Relaxed structures: Y2Pd5PtSi

In Y2Pd5PtSi, every Y atom was replaced by La, Tb, Er or Lu. Each began in the structure of Y2Pd5PtSi, and the atoms and the lattice relaxed within its symmetry.

La2Pd5PtSi (Cm), relaxed in PBEsol (VASP):
{"group": "Cm", "cell": {"a": 9.909, "b": 5.749, "c": 6.599, "beta": 119.7}, "sites": [["La", "2a", 0.2345, 0.5, 0.1963], ["La", "2a", 0.269, 0, 0.8061], ["Pd", "2a", 0.2689, 0, 0.2983], ["Pd", "4b", 0.0194, 0.2544, 0.3057], ["Pd", "4b", 0.4824, 0.2458, 0.6943], ["Pt", "2a", 0.2284, 0.5, 0.7014], ["Si", "2a", 0.4956, 0.5, 0.9979]]}

Lu2Pd5PtSi (Cm), unstable to distortion according to a learned potential, relaxed in PBEsol (VASP):
{"group": "Cm", "cell": {"a": 9.672, "b": 5.592, "c": 6.419, "beta": 119.81}, "sites": [["Lu", "2a", 0.2282, 0.5, 0.1742], ["Lu", "2a", 0.274, 0, 0.825], ["Pd", "2a", 0.269, 0, 0.2952], ["Pd", "4b", 0.0198, 0.2539, 0.3045], ["Pd", "4b", 0.4813, 0.2466, 0.6961], ["Pt", "2a", 0.2291, 0.5, 0.7046], ["Si", "2a", 0.4975, 0.5, 0.9998]]}

La2Pd5PtSi (Cm), held on the lattice of Y2Pd5PtSi, relaxed in r2SCAN (VASP):
{"group": "Cm", "cell": {"a": 9.836, "b": 5.687, "c": 6.505, "beta": 119.91}, "sites": [["La", "2a", 0.2337, 0.5, 0.1947], ["La", "2a", 0.2699, 0, 0.8084], ["Pd", "2a", 0.2689, 0, 0.2979], ["Pd", "4b", 0.0189, 0.2544, 0.3049], ["Pd", "4b", 0.4824, 0.2457, 0.6946], ["Pt", "2a", 0.2287, 0.5, 0.7021], ["Si", "2a", 0.4961, 0.5, 0.9979]]}

La2Pd5PtSi (Cm), held on the lattice of Y2Pd5PtSi, relaxed in PBEsol (VASP):
{"group": "Cm", "cell": {"a": 9.74, "b": 5.635, "c": 6.459, "beta": 119.84}, "sites": [["La", "2a", 0.2328, 0.5, 0.1924], ["La", "2a", 0.2704, 0, 0.8104], ["Pd", "2a", 0.2696, 0, 0.2998], ["Pd", "4b", 0.019, 0.2543, 0.3059], ["Pd", "4b", 0.482, 0.2458, 0.6936], ["Pt", "2a", 0.2282, 0.5, 0.7], ["Si", "2a", 0.4969, 0.5, 0.9985]]}
